Relaxed structures from a DFT study of Ga on Si's site at the 30° Shockley partial in Si (Fd-3m)

They can include metastable forms and reference structures, such as a clean host or a free molecule. Learned potentials proposed many of the starting structures, and made any amorphous part.

The defect in the dipole's cell (GaSi575), relaxed in r2SCAN:
576
Lattice="20.5541 -18.8822 0.9265 19.5229 18.8822 -0.7957 0 0 15.3992" pbc="T T T"
Si 11.993 9.021 -0.316
Si 27.567 9.823 -0.266
Si 16.498 5.889 -0.152
Si 25.383 6.67 -0.178
Si 25.362 9.02 -0.187
Si 14.231 9.81 -0.201
Si 14.254 12.179 -0.184
Si 16.55 3.532 -0.086
Si 23.228 3.529 -0.075
Si 23.173 5.882 -0.128
Si 18.724 6.667 -0.125
Si 18.705 9.025 -0.14
Si 20.929 9.806 -0.137
Si 20.938 12.163 -0.107
Si 23.157 12.949 -0.135
Si 16.498 12.951 -0.115
Si 23.194 15.306 -0.067
Si 21.019 2.74 -0.049
Si 16.571 15.311 -0.034
Si 18.808 16.105 -0.014
Si 12.378 -0.411 0.139
Si 18.915 -0.398 0.08
Si 14.551 0.389 0.067
Si 21.121 0.386 0.059
Si 12.421 -2.779 0.265
Si 25.748 -2.75 0.251
Si 28.092 -6.655 0.398
Si 10.288 -6.035 0.434
Si 10.283 -3.727 0.434
Si 30.318 -3.434 0.44
Si 30.328 -5.83 0.496
Si 8.048 -6.727 0.553
Si 5.877 -2.773 0.668
Si 32.598 -2.719 0.824
Si 5.952 -0.392 0.846
Si 3.787 0.411 0.94
Si 39.554 -0.408 1.069
Si 37.363 0.397 1.124
Si 4.064 2.765 1.163
Si 6.332 3.532 1.242
Si 32.824 -0.378 1.282
Si 6.378 5.897 1.319
Si 33.116 3.609 1.438
Si 33.134 5.947 1.484
Si 8.626 6.651 1.518
Si 28.702 6.716 1.608
Si 28.688 9.054 1.63
Si 10.876 9.843 1.578
Si 9.185 -0.624 1.714
Si 10.949 2.694 1.68
Si 30.907 2.872 1.652
Si 13.136 5.877 1.682
Si 26.504 5.899 1.737
Si 15.355 9.031 1.737
Si 24.252 9.8 1.747
Si 13.174 3.514 1.763
Si 26.548 3.547 1.788
Si 19.841 5.881 1.808
Si 15.366 6.668 1.758
Si 22.059 6.663 1.798
Si 22.037 9.017 1.785
Si 17.588 9.808 1.783
Si 24.253 12.149 1.772
Si 17.604 12.169 1.812
Si 19.835 12.952 1.827
Si 28.832 -0.38 1.937
Si 24.481 0.389 1.935
Si 17.679 2.744 1.861
Si 24.351 2.744 1.85
Si 19.897 3.526 1.865
Si 19.892 15.31 1.904
Si 22.115 16.107 1.883
Si 15.596 -0.401 2.04
Si 22.275 -0.4 1.975
Si 11.245 0.368 2.036
Si 17.802 0.391 2.002
Si 17.966 -16.116 2.1
Si 20.19 -15.319 2.08
Si 20.174 -3.534 2.115
Si 15.724 -2.755 2.127
Si 22.39 -2.753 2.12
Si 20.242 -12.961 2.154
Si 15.823 -12.158 2.208
Si 22.471 -12.177 2.169
Si 15.823 -9.809 2.232
Si 22.489 -9.817 2.198
Si 18.039 -9.026 2.195
Si 24.721 -9.038 2.244
Si 18.017 -6.673 2.181
Si 24.712 -6.675 2.222
Si 13.571 -5.906 2.243
Si 20.234 -5.89 2.17
Si 13.526 -3.553 2.191
Si 26.905 -3.524 2.214
Si 11.388 -9.066 2.349
Si 26.944 -5.888 2.298
Si 9.17 -2.884 2.325
Si 29.133 -2.707 2.303
Si 30.893 0.612 2.263
Si 29.201 -9.849 2.401
Si 11.375 -6.728 2.37
Si 31.447 -6.655 2.458
Si 6.942 -5.957 2.497
Si 6.962 -3.618 2.543
Si 33.697 -5.904 2.661
Si 33.741 -3.537 2.737
Si 7.256 0.367 2.695
Si 36.012 -2.776 2.817
Si 2.718 -0.406 2.858
Si 0.527 0.399 2.913
Si 36.29 -0.421 3.04
Si 34.123 0.38 3.135
Si 7.477 2.708 3.15
Si 34.199 2.761 3.313
Si 32.028 6.716 3.427
Si 9.747 3.435 3.536
Si 29.794 3.714 3.544
Si 9.752 5.826 3.477
Si 29.788 6.023 3.545
Si 11.99 9.033 3.533
Si 11.987 6.65 3.578
Si 27.582 9.81 3.583
Si 14.318 2.733 3.727
Si 27.654 2.768 3.712
Si 16.493 5.884 3.699
Si 23.182 5.883 3.72
Si 18.72 6.664 3.726
Si 25.392 6.678 3.669
Si 18.705 9.023 3.709
Si 25.367 9.027 3.662
Si 14.229 9.816 3.65
Si 20.929 9.806 3.713
Si 14.248 12.186 3.676
Si 20.944 12.164 3.74
Si 16.491 12.954 3.74
Si 23.167 12.95 3.713
Si 27.7 0.4 3.835
Si 21.026 2.742 3.799
Si 16.543 3.525 3.766
Si 23.235 3.528 3.773
Si 16.545 15.315 3.82
Si 23.22 15.309 3.778
Si 18.787 16.106 3.839
Si 18.956 -0.395 3.918
Si 25.527 -0.399 3.909
Si 14.439 0.384 3.948
Si 21.16 0.389 3.896
Si 21.277 -16.115 3.999
Si 16.882 -15.316 4.047
Si 23.518 -15.32 4.021
Si 19.051 -2.75 4.027
Si 12.225 -0.429 4.046
Si 16.918 -12.959 4.115
Si 23.577 -12.96 4.097
Si 19.137 -12.172 4.087
Si 19.147 -9.815 4.116
Si 21.371 -9.033 4.12
Si 21.353 -6.675 4.104
Si 16.903 -5.893 4.107
Si 23.579 -5.897 4.132
Si 16.845 -3.539 4.052
Si 23.526 -3.54 4.064
Si 12.415 -2.775 4.122
Si 25.747 -2.748 4.103
Si 25.819 -12.185 4.162
Si 12.509 -9.835 4.246
Si 25.846 -9.817 4.183
Si 14.713 -9.03 4.166
Si 14.693 -6.68 4.157
Si 28.086 -9.037 4.3
Si 28.094 -6.656 4.251
Si 10.245 -5.915 4.291
Si 10.224 -3.554 4.298
Si 30.342 -3.45 4.285
Si 8.045 -6.726 4.405
Si 30.333 -5.839 4.35
Si 5.921 -2.792 4.51
Si 6.133 -0.429 4.633
Si 32.628 -2.738 4.663
Si 3.925 0.393 4.743
Si 30.934 0.608 4.72
Si 32.986 -0.407 5.034
Si 39.492 -0.408 4.957
Si 37.297 0.395 5.026
Si 4.084 2.757 5.003
Si 6.346 3.522 5.075
Si 6.386 5.89 5.16
Si 33.134 3.609 5.258
Si 33.141 5.947 5.328
Si 30.933 2.861 5.376
Si 8.631 6.649 5.364
Si 10.875 9.845 5.432
Si 10.921 2.68 5.544
Si 13.127 5.865 5.53
Si 28.698 6.72 5.508
Si 28.688 9.057 5.504
Si 13.159 3.498 5.614
Si 26.541 3.552 5.633
Si 26.498 5.903 5.59
Si 15.359 6.661 5.608
Si 22.061 6.663 5.644
Si 15.353 9.026 5.585
Si 22.036 9.016 5.633
Si 17.587 9.804 5.631
Si 24.252 9.797 5.598
Si 24.249 12.146 5.627
Si 28.984 -0.36 5.69
Si 17.684 2.745 5.708
Si 24.345 2.745 5.707
Si 19.9 3.527 5.714
Si 19.844 5.882 5.656
Si 17.608 12.165 5.659
Si 19.839 12.951 5.673
Si 19.9 15.309 5.74
Si 22.126 16.108 5.719
Si 15.632 -0.401 5.846
Si 17.828 0.392 5.824
Si 24.444 0.39 5.83
Si 20.181 -15.319 5.937
Si 22.247 -0.401 5.852
Si 17.954 -16.118 5.96
Si 20.237 -12.96 6.007
Si 22.466 -12.173 6.022
Si 22.489 -9.812 6.049
Si 18.039 -9.026 6.046
Si 18.015 -6.672 6.035
Si 20.232 -5.891 6.023
Si 13.532 -3.556 6.041
Si 20.172 -3.536 5.963
Si 15.73 -2.755 5.971
Si 22.386 -2.755 5.967
Si 11.089 0.349 5.986
Si 15.826 -12.156 6.053
Si 15.824 -9.807 6.082
Si 24.723 -9.032 6.097
Si 24.718 -6.667 6.072
Si 13.576 -5.909 6.086
Si 26.953 -5.877 6.149
Si 26.919 -3.508 6.062
Si 29.16 -2.693 6.131
Si 11.388 -9.067 6.175
Si 11.378 -6.731 6.172
Si 29.202 -9.85 6.252
Si 31.441 -6.652 6.324
Si 9.144 -2.873 6.304
Si 6.936 -5.959 6.352
Si 6.944 -3.622 6.423
Si 33.688 -5.897 6.524
Si 33.725 -3.527 6.615
Si 7.091 0.395 6.648
Si 35.991 -2.767 6.68
Si 2.78 -0.405 6.654
Si 0.586 0.399 6.722
Si 36.151 -0.402 6.938
Si 9.141 -0.621 6.958
Si 7.448 2.725 7.02
Si 33.94 0.416 7.052
Si 34.157 2.779 7.172
Si 9.745 5.83 7.33
Si 32.031 6.716 7.274
Si 9.732 3.442 7.392
Si 29.853 3.541 7.383
Si 29.832 5.903 7.388
Si 11.986 6.643 7.425
Si 11.994 9.02 7.377
Si 27.567 9.824 7.434
Si 27.657 2.773 7.548
Si 16.498 5.889 7.548
Si 25.383 6.67 7.522
Si 25.362 9.02 7.513
Si 14.23 9.812 7.498
Si 14.252 12.181 7.526
Si 27.846 0.432 7.624
Si 14.33 2.736 7.573
Si 16.55 3.532 7.614
Si 23.228 3.529 7.626
Si 23.173 5.882 7.572
Si 18.724 6.667 7.575
Si 18.704 9.025 7.56
Si 20.929 9.806 7.563
Si 20.938 12.163 7.592
Si 23.157 12.949 7.565
Si 16.497 12.952 7.583
Si 23.194 15.306 7.632
Si 25.637 -0.396 7.725
Si 21.02 2.74 7.651
Si 16.569 15.312 7.656
Si 18.808 16.105 7.677
Si 21.29 -16.115 7.841
Si 12.378 -0.411 7.839
Si 18.916 -0.397 7.78
Si 14.551 0.389 7.767
Si 21.121 0.386 7.76
Si 16.86 -15.32 7.902
Si 23.529 -15.322 7.861
Si 23.583 -12.962 7.941
Si 19.131 -12.175 7.939
Si 16.841 -3.537 7.905
Si 23.525 -3.534 7.906
Si 19.049 -2.751 7.879
Si 25.747 -2.748 7.947
Si 16.909 -12.961 7.967
Si 25.825 -12.191 8.006
Si 19.147 -9.816 7.967
Si 25.848 -9.821 8.032
Si 14.708 -9.033 8.017
Si 21.371 -9.032 7.971
Si 14.683 -6.683 8.009
Si 21.358 -6.673 7.954
Si 16.894 -5.892 7.958
Si 23.584 -5.893 7.982
Si 12.421 -2.779 7.965
Si 12.494 -9.82 8.095
Si 28.091 -6.655 8.106
Si 10.288 -6.035 8.134
Si 10.283 -3.726 8.135
Si 30.312 -3.432 8.143
Si 28.086 -9.037 8.15
Si 30.325 -5.828 8.214
Si 8.048 -6.727 8.253
Si 5.877 -2.773 8.367
Si 32.592 -2.723 8.545
Si 5.952 -0.392 8.545
Si 3.787 0.41 8.639
Si 39.553 -0.409 8.766
Si 37.361 0.396 8.823
Si 4.064 2.764 8.863
Si 6.332 3.531 8.941
Si 32.819 -0.38 8.992
Si 6.377 5.895 9.019
Si 33.114 3.608 9.136
Si 33.134 5.946 9.182
Si 8.626 6.649 9.217
Si 28.702 6.715 9.309
Si 28.688 9.054 9.33
Si 10.881 9.833 9.27
Si 9.185 -0.624 9.414
Si 10.949 2.695 9.379
Si 30.907 2.865 9.355
Si 13.135 5.879 9.379
Si 26.506 5.895 9.435
Si 15.354 9.031 9.436
Si 24.253 9.799 9.447
Si 24.352 2.743 9.549
Si 13.173 3.516 9.461
Si 26.552 3.542 9.487
Si 19.842 5.881 9.508
Si 15.366 6.669 9.457
Si 22.06 6.663 9.498
Si 22.037 9.017 9.485
Si 17.586 9.81 9.482
Si 24.253 12.149 9.472
Si 17.604 12.171 9.512
Si 19.834 12.953 9.526
Si 28.82 -0.376 9.619
Si 24.484 0.389 9.637
Si 17.679 2.744 9.561
Si 19.898 3.525 9.566
Si 19.888 15.311 9.6
Si 22.112 16.107 9.58
Si 15.597 -0.4 9.741
Si 22.277 -0.4 9.675
Si 11.245 0.368 9.736
Si 17.802 0.391 9.703
Si 17.965 -16.117 9.799
Si 20.189 -15.32 9.779
Si 20.181 -3.534 9.812
Si 15.725 -2.754 9.828
Si 22.399 -2.754 9.817
Si 20.241 -12.962 9.853
Si 15.822 -12.158 9.907
Si 22.47 -12.178 9.869
Si 15.823 -9.809 9.931
Si 22.489 -9.817 9.898
Si 18.039 -9.026 9.894
Si 24.721 -9.037 9.945
Si 18.018 -6.672 9.88
Si 24.717 -6.673 9.923
Si 13.571 -5.906 9.943
Si 20.236 -5.89 9.871
Si 13.527 -3.552 9.892
Si 26.904 -3.515 9.899
Si 11.388 -9.066 10.049
Si 26.948 -5.883 10.006
Si 9.169 -2.883 10.026
Si 29.11 -2.684 9.987
Si 30.884 0.605 9.97
Si 29.202 -9.851 10.103
Si 11.375 -6.728 10.07
Si 31.445 -6.674 10.171
Si 6.942 -5.957 10.197
Si 6.96 -3.618 10.243
Si 33.691 -5.899 10.367
Si 7.255 0.367 10.395
Si 33.755 -3.53 10.457
Si 36.021 -2.778 10.508
Si 2.717 -0.406 10.557
Si 0.525 0.398 10.612
Si 36.29 -0.422 10.739
Si 34.127 0.389 10.836
Si 7.477 2.707 10.85
Si 34.202 2.767 11.01
Si 32.029 6.715 11.127
Si 9.747 3.435 11.235
Si 29.795 3.711 11.246
Si 9.752 5.826 11.176
Si 29.789 6.02 11.245
Si 11.99 9.03 11.232
Si 11.988 6.65 11.278
Si 14.228 9.816 11.35
Si 27.582 9.809 11.283
Si 14.317 2.736 11.427
Si 27.655 2.763 11.413
Si 16.493 5.884 11.398
Si 23.183 5.881 11.42
Si 18.719 6.665 11.425
Si 25.394 6.674 11.369
Si 18.704 9.024 11.409
Si 25.368 9.024 11.361
Si 20.928 9.807 11.412
Si 14.247 12.186 11.376
Si 20.943 12.165 11.44
Si 16.49 12.955 11.44
Si 23.166 12.951 11.412
Si 27.708 0.396 11.537
Si 21.028 2.741 11.499
Si 16.543 3.526 11.466
Si 23.237 3.527 11.473
Si 16.547 15.317 11.52
Si 23.216 15.309 11.477
Si 18.787 16.105 11.538
Si 18.958 -0.395 11.618
Si 25.533 -0.401 11.609
Si 14.439 0.385 11.648
Si 21.163 0.387 11.597
Si 21.275 -16.117 11.698
Si 16.884 -15.313 11.746
Si 23.515 -15.324 11.721
Si 19.057 -2.75 11.726
Si 12.225 -0.428 11.746
Si 16.92 -12.957 11.814
Si 23.574 -12.965 11.797
Si 19.139 -12.171 11.787
Si 19.148 -9.813 11.816
Si 21.372 -9.032 11.82
Si 21.355 -6.674 11.804
Si 16.904 -5.892 11.806
Si 23.581 -5.896 11.832
Si 16.849 -3.539 11.752
Si 23.533 -3.538 11.765
Si 12.415 -2.775 11.822
Si 25.756 -2.749 11.802
Si 25.814 -12.192 11.861
Si 12.509 -9.835 11.945
Si 25.841 -9.827 11.883
Si 14.714 -9.03 11.866
Si 14.694 -6.68 11.856
Si 28.075 -9.046 11.999
Si 28.105 -6.673 11.951
Si 10.244 -5.915 11.991
Si 10.224 -3.554 11.998
Ga 30.355 -3.445 11.967
Si 8.045 -6.726 12.104
Si 30.332 -5.86 12.051
Si 5.918 -2.792 12.209
Si 6.132 -0.429 12.333
Si 32.652 -2.722 12.379
Si 3.924 0.392 12.443
Si 30.941 0.593 12.428
Si 33.008 -0.402 12.737
Si 39.492 -0.409 12.657
Si 37.298 0.394 12.725
Si 4.083 2.756 12.702
Si 6.346 3.52 12.775
Si 6.385 5.888 12.86
Si 33.133 3.609 12.958
Si 33.141 5.946 13.027
Si 30.934 2.85 13.074
Si 8.63 6.647 13.064
Si 10.879 9.836 13.138
Si 10.921 2.681 13.244
Si 13.125 5.868 13.233
Si 28.698 6.719 13.207
Si 28.688 9.056 13.204
Si 13.158 3.501 13.315
Si 26.545 3.546 13.337
Si 26.5 5.898 13.292
Si 15.359 6.661 13.308
Si 22.062 6.663 13.343
Si 15.352 9.025 13.284
Si 22.036 9.016 13.333
Si 17.586 9.805 13.331
Si 24.252 9.797 13.296
Si 24.248 12.146 13.326
Si 28.985 -0.371 13.399
Si 17.684 2.745 13.407
Si 24.347 2.743 13.408
Si 19.901 3.527 13.412
Si 19.844 5.882 13.355
Si 17.608 12.166 13.358
Si 19.838 12.951 13.373
Si 19.896 15.31 13.443
Si 22.123 16.107 13.42
Si 15.632 -0.401 13.545
Si 17.829 0.392 13.523
Si 24.449 0.389 13.53
Si 20.181 -15.319 13.636
Si 22.251 -0.402 13.553
Si 17.954 -16.118 13.659
Si 20.237 -12.96 13.706
Si 22.466 -12.173 13.721
Si 22.489 -9.812 13.749
Si 18.04 -9.026 13.746
Si 18.016 -6.672 13.734
Si 20.233 -5.891 13.722
Si 13.533 -3.556 13.74
Si 20.177 -3.535 13.664
Si 15.731 -2.755 13.669
Si 22.393 -2.755 13.669
Si 11.089 0.349 13.686
Si 15.827 -12.156 13.752
Si 15.824 -9.807 13.782
Si 24.722 -9.032 13.795
Si 24.723 -6.667 13.771
Si 13.576 -5.909 13.785
Si 26.957 -5.874 13.84
Si 26.923 -3.502 13.773
Si 29.202 -9.853 13.949
Si 11.388 -9.068 13.874
Si 11.379 -6.731 13.871
Si 29.145 -2.69 13.852
Si 31.44 -6.67 14.007
Si 9.143 -2.873 14.003
Si 6.935 -5.96 14.051
Si 6.942 -3.622 14.122
Si 33.684 -5.895 14.22
Si 33.749 -3.523 14.302
Si 7.09 0.395 14.348
Si 36.004 -2.77 14.39
Si 2.779 -0.405 14.354
Si 0.585 0.399 14.422
Si 36.157 -0.403 14.639
Si 9.141 -0.621 14.658
Si 33.951 0.429 14.747
Si 7.448 2.724 14.72
Si 34.163 2.787 14.872
Si 9.745 5.83 15.031
Si 32.031 6.715 14.974
Si 9.732 3.442 15.092
Si 29.852 3.541 15.078
Si 29.832 5.902 15.087
Si 11.985 6.644 15.132
Si 27.852 0.425 15.328
Si 14.33 2.736 15.273
Si 27.658 2.769 15.259
Si 25.641 -0.397 15.428
Si 21.29 -16.115 15.541
Si 16.864 -15.316 15.602
Si 23.529 -15.323 15.561
Si 23.583 -12.962 15.64
Si 19.133 -12.173 15.639
Si 16.841 -3.537 15.603
Si 23.525 -3.533 15.617
Si 19.049 -2.751 15.578
Si 16.912 -12.958 15.666
Si 25.825 -12.191 15.705
Si 19.148 -9.815 15.666
Si 25.848 -9.821 15.729
Si 14.708 -9.034 15.716
Si 21.371 -9.031 15.67
Si 14.683 -6.683 15.709
Si 21.358 -6.673 15.653
Si 16.894 -5.892 15.658
Si 23.584 -5.892 15.679
Si 12.494 -9.821 15.795
Si 28.086 -9.037 15.846
